Relaxed structures from a DFT study of a 5-layer stack of MoS2 in AbA CaC AcA BaB AbA stacking; sites lettered from the bottom, anions in capitals

They can include metastable forms, forms that only their symmetry keeps from distorting, and reference structures, such as a clean host or a free molecule. Many lattices were held, and may come from another functional.

A free-standing sheet (5 Mo and 10 S atoms), relaxed in r2SCAN+rVV10:
15
Lattice="2.7463 -1.5856 0 2.7463 1.5856 0 0 0 43" pbc="T T F"
S 0 0 7.503
Mo 1.831 0 9.062
S 0 0 10.62
S 3.662 0 13.719
Mo 0 0 15.277
S 3.662 0 16.836
S 0 0 19.945
Mo 3.662 0 21.505
S 0 0 23.063
S 1.831 0 26.152
Mo 0 0 27.71
S 1.831 0 29.269
S 0 0 32.388
Mo 1.831 0 33.947
S 0 0 35.505

A free-standing sheet (5 Mo and 10 S atoms), relaxed in rev-vdW-DF2:
15
Lattice="2.7394 -1.5816 0 2.7394 1.5816 0 0 0 43" pbc="T T F"
S 0 0 7.586
Mo 1.826 0 9.158
S 0 0 10.729
S 3.653 0 13.747
Mo 0 0 15.319
S 3.653 0 16.892
S 0 0 19.932
Mo 3.653 0 21.506
S 0 0 23.077
S 1.826 0 26.093
Mo 0 0 27.666
S 1.826 0 29.238
S 0 0 32.28
Mo 1.826 0 33.853
S 0 0 35.424

A free-standing sheet (5 Mo and 10 S atoms), relaxed in optB86b-vdW:
15
Lattice="2.7376 -1.5805 0 2.7376 1.5805 0 0 0 43" pbc="T T F"
S 0 0 7.544
Mo 1.825 0 9.116
S 0 0 10.688
S 3.65 0 13.727
Mo 0 0 15.3
S 3.65 0 16.873
S 0 0 19.931
Mo 3.65 0 21.505
S 0 0 23.077
S 1.825 0 26.114
Mo 0 0 27.687
S 1.825 0 29.26
S 0 0 32.32
Mo 1.825 0 33.893
S 0 0 35.464

A free-standing sheet (5 Mo and 10 S atoms), relaxed in LDA:
15
Lattice="2.7023 -1.5602 0 2.7023 1.5602 0 0 0 43" pbc="T T F"
S 0 0 7.891
Mo 1.802 0 9.448
S 0 0 11.006
S 3.603 0 13.902
Mo 0 0 15.46
S 3.603 0 17.019
S 0 0 19.947
Mo 3.603 0 21.507
S 0 0 23.064
S 1.802 0 25.962
Mo 0 0 27.521
S 1.802 0 29.079
S 0 0 32.006
Mo 1.802 0 33.565
S 0 0 35.122
